Relaxed surfaces of CaLa3Ni4 (P3m1)

Miller indices refer to the conventional cell with roughly a = 4.1 Å, c = 13.3 Å. A slab's termination, or an adsorbate's site, needn't be the most stable one. Unless it was free, the lattice is the bulk crystal's, which may come from another functional.

A (0001) slab (CaLa3Ni4, net moment 0.2 μB), relaxed in r2SCAN with the first 2 atoms held:
8
Lattice="4.0485 0 0 -2.0242 3.5061 0 0 0 26.7277" pbc="T T F"
La 0 2.337 11.535
La 2.024 1.169 15.155
Ca 0 2.337 7.853
Ni 0 0 9.68
Ni 2.024 1.169 9.681
Ni 0 0 17.085
Ni 0 2.337 17.086
La 2.024 1.169 18.861

A (0001) slab (CaLa3Ni4, net moment 0.1 μB), relaxed in r2SCAN with the first 2 atoms held:
8
Lattice="4.0485 0 0 -2.0242 3.5061 0 0 0 26.6826" pbc="T T F"
La 2.024 1.169 11.573
Ca 0 2.337 15.148
La 2.024 1.169 7.881
Ni 0 0 9.657
Ni 0 2.337 9.65
Ni 0 0 17.112
Ni 2.024 1.169 17.101
La 0 2.337 18.791
